Relaxed surfaces of BaCN2 (R-3m)

Miller indices refer to the conventional cell with roughly a = 4.2 Å, c = 15.1 Å. A slab's termination, or an adsorbate's site, needn't be the most stable one. Unless it was free, the lattice is the bulk crystal's, which may come from another functional.

A (01-12) slab (5 Ba, 5 C and 10 N atoms), relaxed in r2SCAN:
20
Lattice="4.3047 0 0 0 5.6745 0 0 0 30.2851" pbc="T T F"
N 0 0.111 8.238
C 0 1.286 8.582
Ba 2.152 4.173 8.564
N 0 2.467 8.952
N 2.152 4.098 11.296
Ba 0 2.368 11.775
C 2.152 5.214 11.819
N 2.152 0.655 12.337
N 0 2.509 14.594
Ba 2.152 0.776 15.143
C 0 3.613 15.143
N 0 4.717 15.691
N 2.152 0.897 17.948
C 2.152 2.013 18.466
Ba 0 4.859 18.51
N 2.152 3.128 18.989
N 0 4.759 21.333
C 0 0.267 21.703
Ba 2.152 3.054 21.721
N 0 1.442 22.047
